Relaxed structures: P4/nmm LaOF(101) on Cmcm BaZnOS(011)

2 cells of LaOF(101) on 1 of BaZnOS(011), with [010] along [100]; the film is strained by +0.4% and −3.1% in the plane and +1.6% along its normal. The learned potential PET-MAD placed the film on the substrate, for up to three pairs of terminations. DFT then relaxed up to 6 Å on each side of the interface, with the rest of the substrate held and the rest of the film rigid, and the same atoms of each slab alone.

The interface (14 Ba, 24 F, 24 La, 38 O, 14 S and 14 Zn atoms), relaxed in r2SCAN+rVV10:
128
Lattice="3.932 0 0 0 14.2108 0 0 0 51.84" pbc="T T F"
S 1.968 3.307 6.645
Zn 0.001 4.496 6.712
Ba 0.001 11.599 6.78
O 1.964 13.232 7.261
S 1.967 9.196 7.422
O 0.001 6.119 7.612
Ba 0.001 1.097 7.983
Zn 0 8.024 7.955
Ba 1.967 5.762 9.245
Zn 1.965 12.954 9.203
S 3.93 11.865 9.797
O 1.962 0.555 9.947
O 3.931 7.764 10.006
S 3.931 3.387 10.253
Ba 1.965 9.505 10.747
Zn 1.965 2.336 10.82
Zn 0 7.189 11.909
Ba 0 14.197 11.955
S 1.966 6.087 12.432
O 1.966 1.878 12.744
O 0 8.984 12.744
S 1.966 11.88 13.055
Ba 0 3.771 13.532
Zn 0 10.779 13.578
Zn 1.966 1.39 14.662
Ba 1.966 8.398 14.708
S 0 0.288 15.185
O 1.966 3.185 15.496
O 0 10.29 15.496
S 0 6.082 15.808
Zn 1.966 4.98 16.331
Ba 1.966 12.183 16.285
Zn 0 9.802 17.415
Ba 0 2.599 17.461
S 1.966 8.7 17.938
O 1.966 4.492 18.249
O 0 11.597 18.249
S 1.966 0.283 18.56
Ba 0 6.384 19.037
Zn 0 13.392 19.083
Zn 1.967 4.022 20.152
Ba 1.967 11.102 20.241
S 0.001 2.976 20.738
O 1.967 5.82 20.989
O 0 12.87 21.045
S 0.002 8.728 21.063
Zn 1.968 7.644 21.696
Ba 1.969 0.65 21.837
Ba 0.003 5.323 22.933
Zn 0.002 12.584 23.083
O 0.002 0.262 23.544
O 1.969 7.277 23.623
S 1.968 11.429 23.686
Ba 0.003 8.971 24.071
S 1.97 3.159 24.265
Zn 0.004 1.845 24.555
O 0.007 1.891 26.581
O 0.007 9.124 26.677
F 1.974 5.569 26.829
F 1.974 12.59 26.946
La 1.972 3.008 27.272
La 1.974 10.147 27.479
La 0.008 13.968 27.6
La 0.007 6.879 27.664
F 0.008 4.302 28.331
O 1.973 0.895 28.356
O 1.974 7.987 28.414
F 0.008 11.413 28.443
F 1.974 3.199 30.008
O 0.008 6.704 29.996
F 1.974 10.285 30.028
O 0.008 13.828 29.979
La 1.973 0.689 30.727
La 1.973 7.772 30.785
La 0.008 4.513 30.974
La 0.008 11.652 30.994
F 0.006 2.023 31.727
O 1.975 5.591 31.735
F 0.006 9.128 31.727
O 1.975 12.697 31.735
F 1.973 0.843 33.396
O 0.007 4.379 33.386
F 1.973 7.948 33.396
O 0.007 11.485 33.386
La 1.974 5.429 34.14
La 1.974 12.534 34.14
La 0.006 2.205 34.358
La 0.006 9.311 34.358
O 1.975 3.254 35.113
F 0.006 6.791 35.105
O 1.975 10.359 35.113
F 0.006 13.896 35.105
O 0.007 2.042 36.764
F 1.973 5.611 36.774
O 0.007 9.147 36.764
F 1.973 12.716 36.774
La 1.974 3.091 37.517
La 1.974 10.197 37.517
La 0.006 6.973 37.736
La 0.006 14.079 37.736
O 1.975 0.917 38.49
F 0.006 4.454 38.482
O 1.975 8.022 38.49
F 0.006 11.559 38.482
O 0.007 6.81 40.142
O 0.007 13.915 40.142
F 1.973 3.274 40.152
F 1.973 10.379 40.152
La 1.971 0.754 40.897
La 1.971 7.86 40.897
La 0.005 4.626 41.116
La 0.005 11.731 41.116
F 0.009 2.117 41.882
O 1.974 5.67 41.882
F 0.009 9.222 41.882
O 1.974 12.776 41.882
F 1.975 0.925 43.471
O 0.007 4.44 43.489
F 1.975 8.03 43.471
O 0.007 11.545 43.489
La 1.971 5.492 44.265
La 1.971 12.597 44.265
La 0.007 2.299 44.477
La 0.007 9.404 44.477
O 1.973 3.29 45.203
F 0.008 6.873 45.174
O 1.973 10.395 45.203
F 0.008 13.979 45.174

The strained slab of P4/nmm LaOF(101) alone (24 F, 24 La and 24 O atoms), relaxed in r2SCAN+rVV10:
72
Lattice="3.932 0 0 0 14.2108 0 0 0 32" pbc="T T F"
O 0.01 2.019 6.755
F 1.976 5.522 6.78
O 0.01 9.124 6.755
F 1.975 12.628 6.78
La 1.975 3.005 7.477
La 1.974 10.111 7.477
La 0.009 6.911 7.679
La 0.009 14.016 7.679
O 1.975 0.861 8.451
F 0.01 4.374 8.463
O 1.975 7.966 8.45
F 0.01 11.479 8.463
F 1.976 3.187 10.06
O 0.009 6.729 10.057
F 1.975 10.292 10.06
O 0.009 13.835 10.057
La 1.975 0.679 10.829
La 1.974 7.784 10.829
La 0.009 4.542 11.041
La 0.01 11.648 11.041
F 0.008 2.028 11.79
O 1.976 5.597 11.798
F 0.008 9.134 11.79
O 1.976 12.702 11.798
O 0.009 4.385 13.449
O 0.009 11.49 13.449
F 1.975 0.848 13.459
F 1.975 7.954 13.459
La 1.975 5.434 14.203
La 1.975 12.54 14.203
La 0.008 2.211 14.421
La 0.008 9.316 14.421
O 1.976 3.259 15.176
F 0.008 6.797 15.168
O 1.976 10.365 15.176
F 0.008 13.902 15.168
O 0.009 2.047 16.827
F 1.975 5.616 16.837
O 0.009 9.153 16.827
F 1.975 12.722 16.837
La 1.975 3.097 17.581
La 1.975 10.202 17.581
La 0.008 6.979 17.799
La 0.008 14.084 17.799
F 0.008 4.459 18.546
F 0.008 11.565 18.546
O 1.976 0.922 18.554
O 1.976 8.028 18.554
F 1.975 3.279 20.215
O 0.009 6.816 20.205
F 1.975 10.385 20.215
O 0.009 13.921 20.205
La 1.973 0.76 20.96
La 1.973 7.865 20.96
La 0.007 4.631 21.179
La 0.007 11.737 21.179
F 0.011 2.122 21.945
O 1.975 5.676 21.945
F 0.011 9.227 21.945
O 1.975 12.781 21.945
F 1.976 0.93 23.534
F 1.976 8.036 23.534
O 0.008 4.445 23.552
O 0.008 11.55 23.552
La 1.973 5.498 24.328
La 1.973 12.603 24.328
La 0.009 2.304 24.54
La 0.009 9.41 24.54
F 0.01 6.879 25.237
F 0.01 13.984 25.237
O 1.975 3.295 25.266
O 1.975 10.4 25.266
